Relaxed crystal structures

Na2Pb2S3 (I213), relaxed in r2SCAN+rVV10:
{"group": "I2_13", "cell": {"a": 8.769}, "sites": [["Pb", "8a", 0.3005, 0.3005, 0.3005], ["Na", "8a", 0.0627, 0.0627, 0.0627], ["S", "12b", 0.36, 0, 0.25]]}

Na2Pb2S3 (C2/c), relaxed in r2SCAN+rVV10:
{"group": "C2/c", "cell": {"a": 13.833, "b": 7.91, "c": 7.109, "beta": 106.71}, "sites": [["Pb", "8f", 0.1322, 0.6083, -0.0557], ["Na", "8f", 0.1267, 0.0931, 0.016], ["S", "4e", 0, 0.1525, 0.25], ["S", "8f", 0.2258, 0.1842, 0.7324]]}

Ag2Pb2S3 (I213), relaxed in r2SCAN+rVV10:
{"group": "I2_13", "cell": {"a": 8.57}, "sites": [["Pb", "8a", 0.3063, 0.3063, 0.3063], ["Ag", "8a", 0.0613, 0.0613, 0.0613], ["S", "12b", 0.3652, 0, 0.25]]}

Li2Pb2S3 (C2/c), relaxed in r2SCAN+rVV10:
{"group": "C2/c", "cell": {"a": 13.056, "b": 7.671, "c": 6.623, "beta": 100.11}, "sites": [["Pb", "8f", 0.1262, 0.6079, -0.0434], ["Li", "8f", 0.1316, 0.0764, 0.0427], ["S", "4e", 0, 0.1459, 0.25], ["S", "8f", 0.216, 0.1716, 0.7429]]}

Na2Pb2S3 (R-3m), relaxed in r2SCAN+rVV10:
{"group": "R-3m", "cell": {"a": 3.982, "c": 39.424}, "sites": [["S", "3a", 0, 0, 0], ["Na", "6c", 0, 0, 0.3691], ["S", "6c", 0, 0, 0.242], ["Pb", "6c", 0, 0, 0.1285]]}
